Relaxed surfaces of ScNTi2C2 (I4/mmm)

Miller indices refer to the conventional cell with roughly a = 3.1 Å, c = 13.2 Å. A slab's termination, or an adsorbate's site, needn't be the most stable one. Unless it was free, the lattice is the bulk crystal's, which may come from another functional.

A (001) slab (4 C, 2 N, 2 Sc and 4 Ti atoms), relaxed in r2SCAN with the first 4 atoms held:
12
Lattice="3.0903 0 0 0 3.0903 0 0 0 25.9426" pbc="T T F"
C 1.545 1.545 11.821
Ti 0 0 11.857
N 0 0 14.086
Sc 1.545 1.545 14.086
Sc 0 0 7.486
N 1.545 1.545 7.517
C 0 0 9.704
Ti 1.545 1.545 9.677
Ti 0 0 16.292
C 1.545 1.545 16.346
Ti 1.545 1.545 18.4
C 0 0 18.475

A (110) slab (10 C, 5 N, 5 Sc and 10 Ti atoms), relaxed in r2SCAN:
30
Lattice="4.3703 0 0 -2.1852 6.6359 0 0 0 23.6407" pbc="T T F"
Sc 0 0 7.412
N 2.185 0 7.403
C 0 2.294 7.498
C 2.185 4.342 7.498
Ti 2.185 2.239 7.577
Ti 0 4.397 7.577
N 0 0 9.606
Sc 2.185 0 9.626
C 2.185 2.253 9.635
C 0 4.383 9.635
Ti 0 2.215 9.653
Ti 2.185 4.421 9.653
Sc 0 0 11.82
N 2.185 0 11.82
Ti 2.185 2.229 11.82
C 0 2.261 11.82
Ti 0 4.407 11.82
C 2.185 4.375 11.82
N 0 0 14.035
Sc 2.185 0 14.015
Ti 0 2.215 13.987
C 2.185 2.253 14.006
C 0 4.383 14.006
Ti 2.185 4.421 13.987
Ti 2.185 2.239 16.064
C 0 2.294 16.142
C 2.185 4.342 16.142
Ti 0 4.397 16.064
Sc 0 0 16.229
N 2.185 0 16.238
